Relaxed crystal structures

NpTe2 (P4/nmm), relaxed in r2SCAN+rVV10:
{"group": "P4/nmm", "origin": 2, "cell": {"a": 4.472, "c": 8.99}, "sites": [["Np", "2c", 0.25, 0.25, 0.2715], ["Te", "2a", 0.75, 0.25, 0], ["Te", "2c", 0.25, 0.25, 0.6336]]}

Th2Bi (P4/nmm), relaxed in r2SCAN+rVV10:
{"group": "P4/nmm", "origin": 2, "cell": {"a": 4.555, "c": 9.249}, "sites": [["Bi", "2c", 0.25, 0.25, 0.2762], ["Th", "2a", 0.75, 0.25, 0], ["Th", "2c", 0.25, 0.25, 0.6356]]}

PaPo2 (P4/nmm), relaxed in r2SCAN+rVV10:
{"group": "P4/nmm", "origin": 2, "cell": {"a": 4.66, "c": 9.144}, "sites": [["Pa", "2c", 0.25, 0.25, 0.2653], ["Po", "2a", 0.75, 0.25, 0], ["Po", "2c", 0.25, 0.25, 0.6322]]}

PaPo2 (P4/nmm), no spin, relaxed in r2SCAN+rVV10:
{"group": "P4/nmm", "origin": 2, "cell": {"a": 4.71, "c": 8.68}, "sites": [["Pa", "2c", 0.25, 0.25, 0.2588], ["Po", "2a", 0.75, 0.25, 0], ["Po", "2c", 0.25, 0.25, 0.6346]]}

ThPbBi (P4/nmm), relaxed in r2SCAN+rVV10:
{"group": "P4/nmm", "origin": 2, "cell": {"a": 4.51, "c": 9.224}, "sites": [["Th", "2c", 0.25, 0.25, 0.2853], ["Pb", "2a", 0.75, 0.25, 0], ["Bi", "2c", 0.25, 0.25, 0.6462]]}

LaThSb (P4/nmm), relaxed in r2SCAN+rVV10:
{"group": "P4/nmm", "origin": 2, "cell": {"a": 4.602, "c": 9.129}, "sites": [["Sb", "2c", 0.25, 0.25, 0.2714], ["Th", "2a", 0.75, 0.25, 0], ["La", "2c", 0.25, 0.25, 0.6379]]}

Th2Po (P4/nmm), relaxed in r2SCAN+rVV10:
{"group": "P4/nmm", "origin": 2, "cell": {"a": 4.591, "c": 9.154}, "sites": [["Po", "2c", 0.25, 0.25, 0.2807], ["Th", "2a", 0.75, 0.25, 0], ["Th", "2c", 0.25, 0.25, 0.643]]}

Th2Te (P4/nmm), relaxed in r2SCAN+rVV10:
{"group": "P4/nmm", "origin": 2, "cell": {"a": 4.51, "c": 8.965}, "sites": [["Te", "2c", 0.25, 0.25, 0.2811], ["Th", "2a", 0.75, 0.25, 0], ["Th", "2c", 0.25, 0.25, 0.6431]]}

Th2Bi (P4/nmm), relaxed in r2SCAN:
{"group": "P4/nmm", "origin": 2, "cell": {"a": 4.577, "c": 9.298}, "sites": [["Bi", "2c", 0.25, 0.25, 0.2762], ["Th", "2a", 0.75, 0.25, 0], ["Th", "2c", 0.25, 0.25, 0.6353]]}

UBi2 (P4/nmm), relaxed in r2SCAN+rVV10:
{"group": "P4/nmm", "origin": 2, "cell": {"a": 4.475, "c": 9.093}, "sites": [["U", "2c", 0.25, 0.25, 0.2848], ["Bi", "2a", 0.75, 0.25, 0], ["Bi", "2c", 0.25, 0.25, 0.6431]]}

LuThBi (P4/nmm), relaxed in r2SCAN+rVV10:
{"group": "P4/nmm", "origin": 2, "cell": {"a": 4.481, "c": 8.832}, "sites": [["Bi", "2c", 0.25, 0.25, 0.2586], ["Lu", "2a", 0.75, 0.25, 0], ["Th", "2c", 0.25, 0.25, 0.6408]]}

YThBi (P4/nmm), relaxed in r2SCAN+rVV10:
{"group": "P4/nmm", "origin": 2, "cell": {"a": 4.526, "c": 8.964}, "sites": [["Bi", "2c", 0.25, 0.25, 0.2618], ["Y", "2a", 0.75, 0.25, 0], ["Th", "2c", 0.25, 0.25, 0.6374]]}
